Relaxed structures from a DFT study of C on O's site next to C on O's site in HfO2 (P21/c)

They can include metastable forms and reference structures, such as a clean host or a free molecule. Learned potentials proposed many of the starting structures, and made any amorphous part.

A periodic cell (C2Hf48O94, charge +2), relaxed in HSE06:
144
Lattice="-4.2463 10.3485 -5.2284 4.2463 10.3485 5.2284 11.134 -5.1742 -5.2284" pbc="T T T"
Hf 7.766 7.579 -8.997
O 6.317 6.458 -7.881
O 6.618 3.903 -7.711
O 6.714 9.073 -7.735
C 9.046 6.062 -7.072
O 3.406 6.89 -7.05
O 8.477 1.852 -6.962
Hf 5.078 8.029 -6.762
C 9.247 4.89 -6.718
Hf -0.012 7.994 -6.748
Hf 7.335 0.223 -6.311
Hf 2.211 5.39 -6.329
Hf 7.351 10.548 -6.318
Hf 2.199 10.572 -6.322
Hf 6.986 5.325 -6.222
O 9.082 -0.828 -6.065
O 3.955 4.313 -6.028
O 9.025 9.348 -6.007
O -1.183 9.506 -6.034
O 3.926 9.5 -6.04
O 10.917 1.323 -5.361
O 5.778 11.684 -5.367
O 10.882 -3.843 -5.324
O 5.766 1.34 -5.334
O 0.642 6.514 -5.344
O 5.652 6.545 -5.303
O 10.96 6.57 -5.284
O 0.644 11.676 -5.341
O 10.888 11.681 -5.339
O 6.207 3.842 -5.086
O 1.124 9.038 -5.118
O 6.24 9.019 -5.117
O 8.028 6.033 -4.521
O 2.975 11.238 -4.45
O 8.095 11.209 -4.451
O -2.163 11.262 -4.454
O 8.075 0.861 -4.419
O 2.922 6.039 -4.419
Hf 9.795 -0.201 -4.157
Hf 4.59 4.952 -4.077
Hf 9.822 5.055 -4.095
Hf -0.464 10.145 -4.128
Hf 4.673 10.138 -4.143
Hf 9.8 10.118 -4.137
Hf 9.79 15.289 -4.149
Hf 6.901 2.36 -3.686
Hf 12.011 2.372 -3.71
Hf 1.776 7.573 -3.717
Hf 6.884 7.561 -3.672
Hf 12.058 7.566 -3.682
Hf 1.816 12.724 -3.719
Hf 6.885 12.71 -3.729
Hf 12.026 12.723 -3.707
O 8.625 3.501 -3.521
O -1.561 8.506 -3.539
O 8.635 -1.715 -3.431
O 3.457 3.458 -3.387
O 3.497 8.637 -3.419
O 8.61 8.627 -3.399
O 3.511 13.823 -3.407
O 8.603 13.786 -3.433
O -1.658 13.774 -3.331
O 5.324 1.253 -2.722
O 10.45 1.256 -2.746
O 0.199 6.445 -2.726
O 5.318 6.42 -2.706
O 10.447 6.428 -2.713
O 0.286 11.647 -2.74
O 5.321 11.596 -2.736
O 10.461 11.581 -2.719
O 5.332 16.78 -2.728
O 5.814 -1.256 -2.505
O 0.68 3.93 -2.505
O 5.786 3.905 -2.488
O 10.928 3.937 -2.514
O 0.701 9.107 -2.507
O 5.804 9.076 -2.497
O 10.933 9.083 -2.5
O 0.702 14.294 -2.49
O 5.828 14.264 -2.511
O 2.504 1.704 -1.822
O 7.651 1.729 -1.836
O 12.77 1.686 -1.835
O 2.517 6.875 -1.824
O 7.654 6.858 -1.835
O 12.764 6.898 -1.799
O 7.621 12.031 -1.84
O 2.544 12.065 -1.803
O 2.514 17.262 -1.796
Hf -0.839 7.913 -1.603
Hf -0.892 2.801 -1.538
Hf 4.224 2.78 -1.511
Hf 9.368 2.808 -1.548
Hf 4.227 7.963 -1.519
Hf 9.352 7.985 -1.513
Hf 9.299 13.093 -1.544
Hf -0.752 13.206 -1.51
Hf 4.253 13.157 -1.526
Hf 1.333 0.207 -1.093
Hf 1.356 5.382 -1.092
Hf 6.454 5.376 -1.077
Hf 11.595 5.388 -1.068
Hf 6.44 10.547 -1.078
Hf 1.362 10.582 -1.086
Hf 1.361 15.767 -1.069
O 3.036 4.265 -0.759
O 8.18 4.294 -0.816
O 13.306 4.29 -0.785
O 3.028 9.45 -0.788
O 8.164 9.463 -0.789
O 3.067 14.664 -0.801
O 4.872 6.489 -0.1
O 10.029 6.515 -0.108
O 4.879 11.668 -0.109
O 0.243 3.823 0.106
O 5.36 3.841 0.128
O 10.492 3.844 0.097
O 0.075 9.033 0.08
O 5.356 9.005 0.114
O 10.498 9.034 0.108
O 0.264 14.224 0.113
O 5.378 14.186 0.104
O 0.241 19.367 0.132
O 2.069 6.037 0.806
O 12.344 6.049 0.814
O 7.207 6.054 0.796
O 2.073 11.199 0.82
O 7.205 11.234 0.788
O 2.049 16.354 0.85
Hf 3.788 4.96 1.098
Hf 8.926 4.966 1.082
Hf 3.786 10.123 1.097
Hf 8.911 10.133 1.09
Hf 3.808 15.308 1.075
Hf 6.021 7.545 1.531
Hf 11.139 7.553 1.525
Hf 6 12.705 1.528
O 2.582 8.633 1.815
O 7.733 8.642 1.821
O 2.642 13.789 1.798
O 4.447 6.432 2.507
O 4.436 11.6 2.511
O 4.908 9.087 2.731
Hf 3.347 7.961 3.695

A periodic cell (C2Hf48O94, charge +1, net moment 1 μB), relaxed in HSE06:
144
Lattice="-4.2463 10.3485 -5.2284 4.2463 10.3485 5.2284 11.134 -5.1742 -5.2284" pbc="T T T"
Hf 7.766 7.55 -8.963
O 6.252 6.447 -7.917
O 6.617 3.894 -7.734
O 6.712 9.063 -7.721
O 8.481 1.836 -6.977
C 8.973 6.158 -7.043
O 3.397 6.893 -7.047
Hf 5.066 2.753 -6.768
Hf 5.085 8.015 -6.753
C 9.287 4.953 -6.689
Hf -0.014 7.995 -6.745
Hf 7.344 0.226 -6.316
Hf 7.059 5.331 -6.282
Hf 2.214 5.39 -6.323
Hf 7.352 10.546 -6.314
Hf 2.201 10.573 -6.321
O 9.084 -0.836 -6.06
O 3.951 4.309 -6.034
O 9.029 9.362 -6.008
O -1.184 9.503 -6.028
O 3.926 9.494 -6.037
O 10.908 1.338 -5.355
O 5.777 11.685 -5.362
O 10.888 -3.847 -5.327
O 5.767 1.327 -5.341
O 0.642 6.515 -5.342
O 5.678 6.546 -5.308
O 10.971 6.574 -5.28
O 0.645 11.681 -5.344
O 10.888 11.68 -5.341
O 6.215 3.823 -5.093
O 1.121 9.038 -5.117
O 6.241 9.023 -5.11
O -2.161 11.258 -4.457
O 8.076 0.855 -4.423
O 2.935 6.036 -4.424
O 8.013 6.011 -4.442
O 2.978 11.237 -4.45
O 8.094 11.209 -4.446
Hf 9.8 -0.207 -4.154
Hf 9.783 15.288 -4.152
Hf 4.624 4.954 -4.1
Hf 9.8 5.057 -4.119
Hf 4.675 10.135 -4.141
Hf 9.803 10.113 -4.14
Hf -0.461 10.151 -4.108
Hf 6.905 2.364 -3.698
Hf 12.006 2.375 -3.709
Hf 1.775 7.565 -3.713
Hf 6.885 7.55 -3.679
Hf 12.059 7.565 -3.686
Hf 1.818 12.724 -3.718
Hf 6.885 12.71 -3.724
Hf 12.023 12.721 -3.707
O 8.642 3.474 -3.515
O -1.575 8.53 -3.522
O 8.631 -1.713 -3.426
O 3.47 3.462 -3.396
O 3.503 8.631 -3.421
O 8.613 8.625 -3.4
O 3.516 13.821 -3.407
O 8.598 13.788 -3.432
O -1.663 13.786 -3.343
O 10.454 1.246 -2.738
O 5.327 1.255 -2.727
O 5.319 6.42 -2.707
O 10.444 6.428 -2.719
O 0.193 6.454 -2.721
O 0.31 11.632 -2.747
O 5.323 11.597 -2.734
O 10.459 11.581 -2.724
O 5.329 16.78 -2.728
O 5.811 -1.255 -2.504
O 0.681 3.933 -2.497
O 5.796 3.909 -2.491
O 10.927 3.934 -2.509
O 0.741 9.086 -2.517
O 5.803 9.082 -2.493
O 10.936 9.084 -2.499
O 0.704 14.285 -2.501
O 5.827 14.265 -2.506
O 2.511 1.706 -1.823
O 7.65 1.729 -1.833
O 12.771 1.689 -1.828
O 2.523 6.869 -1.825
O 7.641 6.882 -1.81
O 12.766 6.896 -1.8
O 7.625 12.036 -1.833
O 2.548 12.063 -1.799
O 2.512 17.259 -1.795
Hf -0.861 7.991 -1.588
Hf -0.886 2.799 -1.531
Hf 4.228 2.79 -1.516
Hf 9.367 2.807 -1.549
Hf 4.228 7.966 -1.521
Hf 9.352 7.986 -1.515
Hf -0.777 13.183 -1.528
Hf 4.249 13.156 -1.521
Hf 1.337 0.208 -1.092
Hf 1.34 5.397 -1.087
Hf 6.455 5.381 -1.079
Hf 11.588 5.388 -1.078
Hf 6.444 10.55 -1.079
Hf 1.343 10.575 -1.089
Hf 1.353 15.756 -1.072
O 3.034 4.273 -0.766
O 8.183 4.299 -0.819
O 13.301 4.291 -0.794
O 3.031 9.453 -0.789
O 8.169 9.47 -0.79
O 3.068 14.666 -0.799
O 4.875 6.493 -0.099
O 10.023 6.513 -0.111
O 4.886 11.672 -0.108
O 0.244 3.818 0.121
O 5.361 3.843 0.122
O 10.491 3.844 0.101
O 0.111 9.032 0.101
O 5.36 9.007 0.116
O 10.498 9.028 0.109
O 0.267 14.224 0.116
O 5.375 14.19 0.112
O 0.239 19.366 0.123
O 2.07 6.044 0.805
O 7.204 6.047 0.803
O 12.333 6.047 0.809
O 2.083 11.206 0.817
O 7.207 11.233 0.792
O 2.053 16.361 0.841
Hf 3.784 4.957 1.093
Hf 8.928 4.966 1.083
Hf 3.786 10.124 1.093
Hf 8.916 10.134 1.089
Hf 3.807 15.317 1.086
Hf 6.021 7.543 1.532
Hf 11.141 7.552 1.526
Hf 6.009 12.712 1.529
O 2.587 8.632 1.814
O 7.734 8.641 1.821
O 2.643 13.795 1.804
O 4.446 6.429 2.506
O 4.442 11.602 2.509
O 4.912 9.087 2.729
Hf 3.348 7.963 3.694

A periodic cell (C2Hf48O94), relaxed in HSE06:
144
Lattice="-4.2463 10.3485 -5.2284 4.2463 10.3485 5.2284 11.134 -5.1742 -5.2284" pbc="T T T"
Hf 7.819 7.58 -8.942
O 6.236 6.512 -8.011
C 6.034 3.862 -7.926
O 6.698 9.125 -7.729
O 8.489 1.721 -7.065
O 3.417 6.863 -7.056
O 8.522 6.852 -7.056
Hf -0.013 7.964 -6.756
Hf 5.122 7.987 -6.775
Hf 4.994 2.681 -6.481
Hf 7.263 5.366 -6.357
Hf 7.349 0.186 -6.31
Hf 2.214 5.4 -6.296
Hf 2.208 10.557 -6.293
Hf 7.355 10.578 -6.312
O 9.078 -0.864 -6.039
O 8.967 4.264 -6.039
O -1.162 9.487 -6.045
O 3.93 9.469 -6.025
O 9.048 9.461 -6.012
O 3.843 4.24 -5.922
O 5.741 6.486 -5.373
O 10.895 1.347 -5.348
O 0.636 6.506 -5.339
O 10.881 6.503 -5.344
O 0.642 11.682 -5.317
O 5.802 11.678 -5.331
O 10.876 11.687 -5.333
O 5.81 1.239 -5.241
O 1.116 9.016 -5.104
O 6.252 9.011 -5.119
O 6.228 3.833 -5.036
O 8.053 6.054 -4.488
O -2.16 11.239 -4.456
O 8.127 0.902 -4.438
O 2.951 6.074 -4.418
O 2.96 11.228 -4.421
O 8.131 11.264 -4.411
Hf 9.881 15.501 -4.371
Hf 9.762 4.956 -4.165
Hf 9.817 -0.203 -4.138
Hf 4.662 4.966 -4.101
Hf -0.472 10.136 -4.137
Hf 4.681 10.142 -4.146
Hf 9.814 10.109 -4.116
Hf 6.926 2.354 -3.651
Hf 12.024 2.383 -3.711
Hf 6.897 7.54 -3.716
Hf 12.018 7.537 -3.703
Hf 1.765 7.559 -3.692
Hf 1.775 12.723 -3.685
Hf 11.963 12.706 -3.717
Hf 6.982 12.728 -3.648
O 8.614 -1.7 -3.421
O 3.495 3.47 -3.384
O 8.607 3.48 -3.38
O 3.481 8.649 -3.408
O 8.602 8.638 -3.402
O -1.717 8.67 -3.411
O -1.624 13.826 -3.393
O 3.502 13.814 -3.402
C 9.095 13.81 -3.282
O 5.327 11.614 -2.751
O 5.333 1.246 -2.687
O 10.461 1.268 -2.726
O 0.18 6.443 -2.732
O 5.327 6.439 -2.728
O 10.439 6.407 -2.741
O 10.472 11.482 -2.672
O 0.202 11.604 -2.721
O 5.329 16.777 -2.724
O 5.806 -1.267 -2.489
O 0.682 3.937 -2.519
O 5.804 3.917 -2.458
O 10.93 3.91 -2.513
O 10.938 9.024 -2.484
O 0.64 9.092 -2.503
O 5.799 9.084 -2.512
O 0.676 14.266 -2.486
O 5.853 14.271 -2.502
O 2.537 1.718 -1.84
O 7.666 1.696 -1.793
O 12.774 1.725 -1.816
O 2.509 6.89 -1.812
O 7.649 6.857 -1.84
O 12.77 6.907 -1.824
O 7.554 12.023 -1.777
O 2.516 12.066 -1.801
O 2.509 17.236 -1.813
Hf -0.888 2.838 -1.575
Hf 4.24 2.803 -1.505
Hf 9.387 2.795 -1.507
Hf -0.933 7.974 -1.541
Hf 4.225 7.971 -1.535
Hf 9.351 7.965 -1.517
Hf -0.908 13.143 -1.516
Hf 4.244 13.148 -1.535
Hf 1.379 0.209 -1.145
Hf 1.328 5.396 -1.082
Hf 6.475 5.381 -1.072
Hf 11.566 5.391 -1.127
Hf 6.425 10.516 -1.078
Hf 1.323 10.562 -1.09
Hf 1.326 15.738 -1.086
O 13.332 4.374 -0.953
O 3.044 4.297 -0.785
O 8.192 4.281 -0.778
O 3.043 9.478 -0.817
O 8.169 9.452 -0.778
O 3.05 14.662 -0.811
O -0.137 1.42 -0.21
O 4.893 6.496 -0.115
O 9.996 6.495 -0.119
O 4.889 11.666 -0.129
O 0.303 19.385 0.006
O 5.367 3.844 0.138
O 10.537 3.842 0.123
O 0.248 3.879 0.111
O 0.193 9.028 0.098
O 5.356 8.999 0.098
O 10.492 8.994 0.124
O 0.237 14.191 0.122
O 5.346 14.189 0.109
O 2.071 6.047 0.802
O 7.217 6.045 0.802
O 12.308 6.057 0.76
O 2.061 11.206 0.8
O 7.222 11.229 0.798
O 2.057 16.418 0.796
Hf 8.943 4.949 1.089
Hf 3.796 4.968 1.09
Hf 3.787 10.132 1.071
Hf 8.923 10.109 1.116
Hf 3.785 15.321 1.073
Hf 6.02 7.536 1.523
Hf 11.147 7.539 1.527
Hf 6.029 12.723 1.512
O 2.626 8.607 1.768
O 7.73 8.621 1.821
O 2.603 13.819 1.785
O 4.449 6.432 2.503
O 4.462 11.612 2.457
O 4.938 9.099 2.673
Hf 3.363 7.992 3.678

A periodic cell (C2Hf48O94, charge +2), relaxed in DD-r2SCAN (22% exact exchange):
144
Lattice="-4.2408 10.328 -5.2028 4.2408 10.328 5.2028 11.0645 -5.164 -5.2028" pbc="T T T"
Hf 7.701 7.567 -8.954
O 6.255 6.445 -7.839
O 6.57 3.898 -7.677
O 6.668 9.056 -7.7
C 8.978 6.05 -7.03
O 3.354 6.899 -6.995
O 8.404 1.867 -6.911
C 9.184 4.881 -6.686
Hf -0.029 7.975 -6.712
Hf 5.036 8.011 -6.726
Hf 7.282 0.221 -6.28
Hf 2.182 5.377 -6.297
Hf 2.17 10.549 -6.29
Hf 7.296 10.525 -6.286
Hf 6.929 5.313 -6.191
O 9.036 -0.805 -6.052
O 3.937 4.33 -6.018
O 8.973 9.343 -5.989
O -1.18 9.507 -6.021
O 3.907 9.504 -6.028
O 10.807 -3.832 -5.293
O 5.717 1.338 -5.302
O 10.842 1.325 -5.328
O 0.618 6.505 -5.311
O 5.605 6.535 -5.27
O 10.886 6.561 -5.253
O 0.621 11.655 -5.309
O 5.728 11.663 -5.333
O 10.813 11.659 -5.306
O 6.164 3.829 -5.062
O 1.111 9.02 -5.095
O 6.202 8.998 -5.095
O 7.967 6.008 -4.483
O 8.011 0.841 -4.38
O 2.879 6.006 -4.375
O -2.175 11.227 -4.424
O 2.935 11.196 -4.409
O 8.029 11.169 -4.41
Hf 9.738 -0.196 -4.135
Hf 4.557 4.946 -4.053
Hf 9.763 5.047 -4.073
Hf -0.471 10.13 -4.107
Hf 4.642 10.122 -4.12
Hf 9.743 10.102 -4.113
Hf 9.732 15.264 -4.126
Hf 6.855 2.359 -3.667
Hf 11.941 2.372 -3.692
Hf 1.756 7.562 -3.697
Hf 6.839 7.55 -3.653
Hf 11.988 7.555 -3.663
Hf 1.797 12.703 -3.7
Hf 6.84 12.69 -3.708
Hf 11.956 12.703 -3.687
O 8.585 3.479 -3.516
O -1.553 8.477 -3.535
O 8.599 -1.731 -3.431
O 3.448 3.429 -3.391
O 3.485 8.599 -3.419
O 8.572 8.592 -3.395
O 8.567 13.739 -3.432
O 3.502 13.776 -3.406
O -1.648 13.733 -3.328
O 5.285 1.249 -2.703
O 10.386 1.251 -2.725
O 0.185 6.429 -2.706
O 5.279 6.406 -2.686
O 10.383 6.415 -2.692
O 0.277 11.623 -2.723
O 5.282 11.572 -2.716
O 10.397 11.559 -2.699
O 5.292 16.746 -2.707
O 5.785 -1.251 -2.496
O 0.677 3.925 -2.496
O 5.757 3.9 -2.478
O 10.874 3.931 -2.505
O 0.695 9.091 -2.497
O 5.775 9.062 -2.488
O 10.879 9.069 -2.491
O 5.801 14.24 -2.502
O 0.7 14.267 -2.482
O 2.472 1.723 -1.795
O 7.597 1.745 -1.809
O 12.69 1.702 -1.807
O 2.485 6.884 -1.795
O 7.599 6.864 -1.806
O 12.683 6.907 -1.77
O 7.563 12.031 -1.808
O 2.512 12.065 -1.772
O 2.482 17.25 -1.766
Hf -0.841 7.896 -1.59
Hf -0.89 2.793 -1.529
Hf 4.201 2.771 -1.502
Hf 9.32 2.8 -1.537
Hf 4.205 7.945 -1.509
Hf 9.305 7.968 -1.503
Hf 4.23 13.129 -1.516
Hf 9.252 13.065 -1.533
Hf -0.747 13.177 -1.503
Hf 1.323 0.204 -1.088
Hf 1.344 5.37 -1.086
Hf 6.418 5.362 -1.07
Hf 11.534 5.375 -1.062
Hf 6.404 10.524 -1.071
Hf 1.352 10.557 -1.079
Hf 1.351 15.734 -1.062
O 3.034 4.279 -0.774
O 8.153 4.305 -0.826
O 13.253 4.303 -0.798
O 3.029 9.455 -0.802
O 8.137 9.466 -0.802
O 3.066 14.658 -0.813
O 4.843 6.48 -0.093
O 9.974 6.504 -0.1
O 4.848 11.648 -0.102
O 0.249 3.816 0.1
O 5.34 3.832 0.125
O 10.448 3.835 0.093
O 0.085 9.018 0.077
O 5.337 8.986 0.111
O 10.455 9.015 0.104
O 0.271 14.195 0.109
O 5.359 14.157 0.1
O 0.247 19.328 0.127
O 2.047 6.006 0.821
O 7.16 6.021 0.813
O 12.271 6.017 0.83
O 2.049 11.154 0.838
O 7.157 11.19 0.805
O 2.029 16.305 0.865
Hf 3.774 4.955 1.094
Hf 8.889 4.96 1.079
Hf 3.774 10.107 1.094
Hf 8.873 10.117 1.087
Hf 3.795 15.282 1.072
Hf 5.996 7.534 1.525
Hf 11.089 7.542 1.519
Hf 5.973 12.684 1.521
O 2.591 8.595 1.789
O 7.716 8.604 1.795
O 2.651 13.74 1.771
O 4.427 6.416 2.501
O 4.415 11.575 2.505
O 4.899 9.07 2.713
Hf 3.344 7.944 3.68

A periodic cell (C2Hf48O94, charge +1, net moment 1 μB), relaxed in DD-r2SCAN (22% exact exchange):
144
Lattice="-4.2408 10.328 -5.2028 4.2408 10.328 5.2028 11.0645 -5.164 -5.2028" pbc="T T T"
Hf 7.699 7.538 -8.923
O 6.191 6.434 -7.876
O 6.566 3.888 -7.702
O 6.664 9.046 -7.687
C 8.906 6.147 -6.995
O 3.345 6.901 -6.993
O 8.407 1.849 -6.927
Hf 5.023 2.744 -6.732
C 9.217 4.941 -6.653
Hf -0.032 7.975 -6.71
Hf 5.041 7.995 -6.718
Hf 7.289 0.221 -6.285
Hf 2.184 5.376 -6.292
Hf 2.17 10.549 -6.289
Hf 7.296 10.522 -6.282
Hf 7.002 5.316 -6.25
O 9.036 -0.814 -6.048
O 3.931 4.324 -6.024
O 8.978 9.357 -5.992
O -1.182 9.502 -6.016
O 3.904 9.496 -6.025
O 10.811 -3.838 -5.297
O 5.717 1.324 -5.309
O 10.832 1.338 -5.323
O 0.618 6.504 -5.31
O 5.63 6.535 -5.275
O 0.621 11.659 -5.313
O 5.727 11.662 -5.329
O 10.812 11.658 -5.309
O 10.897 6.563 -5.249
O 6.17 3.808 -5.069
O 1.106 9.018 -5.095
O 6.202 9.003 -5.089
O 8.011 0.835 -4.384
O 2.892 6.003 -4.382
O 7.947 5.98 -4.399
O -2.175 11.222 -4.425
O 2.936 11.194 -4.409
O 8.027 11.168 -4.405
Hf 9.741 -0.203 -4.133
Hf 4.59 4.947 -4.077
Hf 9.74 5.048 -4.096
Hf -0.47 10.134 -4.087
Hf 4.642 10.118 -4.119
Hf 9.744 10.096 -4.118
Hf 9.724 15.262 -4.131
Hf 6.859 2.362 -3.679
Hf 11.934 2.374 -3.691
Hf 6.838 7.538 -3.66
Hf 1.754 7.553 -3.694
Hf 11.987 7.553 -3.667
Hf 1.797 12.702 -3.7
Hf 6.839 12.688 -3.704
Hf 11.952 12.7 -3.688
O 8.601 3.449 -3.511
O -1.567 8.501 -3.518
O 8.593 -1.73 -3.427
O 3.458 3.433 -3.399
O 3.489 8.594 -3.421
O 8.574 8.588 -3.399
O 8.56 13.74 -3.433
O 3.505 13.772 -3.407
O -1.654 13.743 -3.341
O 10.388 1.241 -2.719
O 5.287 1.25 -2.708
O 0.177 6.439 -2.702
O 5.279 6.405 -2.687
O 10.378 6.414 -2.698
O 0.3 11.607 -2.73
O 5.282 11.572 -2.714
O 10.394 11.557 -2.705
O 5.288 16.746 -2.708
O 5.781 -1.25 -2.495
O 0.677 3.927 -2.49
O 5.766 3.903 -2.482
O 10.871 3.928 -2.502
O 0.732 9.07 -2.506
O 5.772 9.067 -2.484
O 10.881 9.068 -2.491
O 5.798 14.24 -2.499
O 0.7 14.258 -2.493
O 2.478 1.724 -1.798
O 7.594 1.744 -1.805
O 12.689 1.704 -1.801
O 2.491 6.876 -1.797
O 7.583 6.889 -1.78
O 12.684 6.904 -1.772
O 7.566 12.035 -1.803
O 2.516 12.062 -1.769
O 2.479 17.246 -1.767
Hf -0.863 7.97 -1.577
Hf -0.886 2.791 -1.523
Hf 4.204 2.781 -1.508
Hf 9.317 2.798 -1.539
Hf 4.204 7.947 -1.511
Hf 9.303 7.967 -1.506
Hf 4.226 13.128 -1.512
Hf -0.773 13.153 -1.52
Hf 1.326 0.205 -1.088
Hf 1.328 5.383 -1.082
Hf 6.418 5.367 -1.073
Hf 11.526 5.374 -1.072
Hf 6.407 10.526 -1.073
Hf 1.333 10.55 -1.081
Hf 1.342 15.722 -1.067
O 3.03 4.284 -0.779
O 8.154 4.31 -0.831
O 13.247 4.303 -0.808
O 3.03 9.456 -0.802
O 8.141 9.472 -0.804
O 3.065 14.659 -0.812
O 4.844 6.483 -0.093
O 9.966 6.501 -0.104
O 4.855 11.651 -0.102
O 0.248 3.81 0.114
O 5.34 3.833 0.117
O 10.446 3.834 0.096
O 0.119 9.015 0.096
O 5.341 8.987 0.111
O 10.453 9.007 0.104
O 0.272 14.193 0.112
O 5.355 14.161 0.106
O 0.244 19.326 0.117
O 2.046 6.012 0.819
O 7.156 6.013 0.819
O 12.259 6.014 0.824
O 2.059 11.161 0.835
O 7.158 11.189 0.808
O 2.031 16.311 0.856
Hf 3.769 4.95 1.089
Hf 8.889 4.96 1.08
Hf 3.773 10.107 1.089
Hf 8.877 10.117 1.085
Hf 3.792 15.29 1.082
Hf 5.994 7.531 1.525
Hf 11.089 7.541 1.519
Hf 5.981 12.69 1.522
O 2.594 8.593 1.788
O 7.716 8.602 1.794
O 2.65 13.746 1.777
O 4.425 6.413 2.5
O 4.421 11.577 2.502
O 4.902 9.07 2.711
Hf 3.343 7.944 3.677

A periodic cell (C2Hf48O94), relaxed in DD-r2SCAN (22% exact exchange):
144
Lattice="-4.2408 10.328 -5.2028 4.2408 10.328 5.2028 11.0645 -5.164 -5.2028" pbc="T T T"
Hf 7.754 7.567 -8.9
O 6.178 6.496 -7.968
C 5.987 3.851 -7.895
O 6.652 9.108 -7.698
O 8.409 1.741 -7.01
O 3.368 6.868 -7.004
O 8.447 6.86 -7.003
Hf -0.03 7.944 -6.722
Hf 5.081 7.968 -6.742
Hf 4.955 2.673 -6.452
Hf 7.293 0.183 -6.277
Hf 2.185 5.385 -6.264
Hf 7.208 5.353 -6.325
Hf 2.178 10.533 -6.262
Hf 7.3 10.554 -6.282
O 9.033 -0.838 -6.03
O 8.923 4.277 -6.028
O -1.154 9.492 -6.038
O 3.909 9.47 -6.014
O 9.003 9.464 -6.002
O 3.822 4.25 -5.907
O 10.82 1.347 -5.317
O 0.613 6.496 -5.307
O 5.692 6.476 -5.341
O 10.807 6.492 -5.313
O 0.618 11.661 -5.286
O 5.752 11.657 -5.299
O 10.801 11.666 -5.3
O 5.761 1.24 -5.207
O 1.103 8.996 -5.083
O 6.215 8.992 -5.1
O 6.195 3.825 -5.019
O 8.062 0.879 -4.396
O 2.908 6.038 -4.373
O 7.988 6.023 -4.447
O -2.177 11.195 -4.416
O 2.919 11.184 -4.38
O 8.063 11.22 -4.37
Hf 9.82 15.475 -4.351
Hf 9.761 -0.199 -4.118
Hf 9.706 4.95 -4.144
Hf 4.63 4.958 -4.081
Hf -0.478 10.119 -4.117
Hf 4.648 10.124 -4.126
Hf 9.757 10.092 -4.095
Hf 11.955 2.382 -3.693
Hf 1.745 7.547 -3.673
Hf 6.852 7.528 -3.697
Hf 11.95 7.525 -3.685
Hf 1.755 12.702 -3.667
Hf 11.892 12.684 -3.698
Hf 6.88 2.353 -3.633
Hf 6.933 12.705 -3.631
O 8.578 -1.717 -3.423
O 3.488 3.436 -3.39
O 8.571 3.453 -3.382
O -1.702 8.63 -3.414
O 3.47 8.609 -3.41
O 8.566 8.6 -3.404
O -1.608 13.775 -3.398
O 3.49 13.765 -3.403
C 9.051 13.769 -3.28
O 5.293 1.241 -2.668
O 10.398 1.263 -2.707
O 0.165 6.427 -2.713
O 5.288 6.423 -2.708
O 10.374 6.393 -2.722
O 0.187 11.578 -2.702
O 5.287 11.588 -2.732
O 5.29 16.741 -2.705
O 10.399 11.456 -2.647
O 5.779 -1.263 -2.481
O 0.68 3.931 -2.512
O 5.777 3.911 -2.452
O 10.877 3.905 -2.506
O 10.886 9.01 -2.477
O 0.637 9.076 -2.495
O 5.771 9.069 -2.504
O 0.673 14.24 -2.479
O 5.821 14.245 -2.495
O 2.503 1.741 -1.809
O 7.61 1.714 -1.765
O 12.692 1.745 -1.787
O 2.476 6.901 -1.781
O 7.593 6.866 -1.811
O 12.688 6.916 -1.796
O 2.484 12.064 -1.772
O 2.476 17.225 -1.783
O 7.491 12.027 -1.746
Hf -0.885 2.83 -1.568
Hf 4.217 2.794 -1.497
Hf 9.34 2.787 -1.499
Hf 9.304 7.947 -1.51
Hf -0.93 7.955 -1.533
Hf 4.203 7.952 -1.526
Hf -0.904 13.114 -1.509
Hf 4.22 13.119 -1.527
Hf 1.37 0.206 -1.141
Hf 1.318 5.382 -1.078
Hf 6.439 5.367 -1.067
Hf 11.506 5.378 -1.123
Hf 1.313 10.537 -1.084
Hf 6.391 10.493 -1.073
Hf 1.316 15.704 -1.08
O 13.283 4.391 -0.973
O 3.045 4.313 -0.802
O 8.165 4.294 -0.792
O 3.043 9.482 -0.832
O 8.144 9.458 -0.794
O 3.049 14.654 -0.826
O -0.139 1.421 -0.205
O 4.864 6.486 -0.109
O 9.943 6.485 -0.113
O 4.859 11.645 -0.123
O 0.309 19.344 0.001
O 5.348 3.835 0.131
O 10.493 3.832 0.117
O 0.254 3.87 0.105
O 0.201 9.008 0.092
O 5.337 8.979 0.093
O 10.449 8.975 0.119
O 0.244 14.16 0.116
O 5.328 14.158 0.104
O 2.048 6.012 0.819
O 7.17 6.011 0.818
O 12.237 6.022 0.774
O 2.038 11.16 0.817
O 7.172 11.181 0.817
O 2.034 16.362 0.812
Hf 8.904 4.943 1.085
Hf 3.784 4.962 1.085
Hf 3.774 10.115 1.068
Hf 8.884 10.091 1.113
Hf 3.772 15.294 1.068
Hf 5.994 7.524 1.516
Hf 11.097 7.526 1.52
Hf 6.003 12.701 1.504
O 2.636 8.566 1.74
O 7.716 8.579 1.792
O 2.613 13.769 1.756
O 4.428 6.417 2.498
O 4.442 11.588 2.45
O 4.93 9.084 2.655
Hf 3.361 7.974 3.662
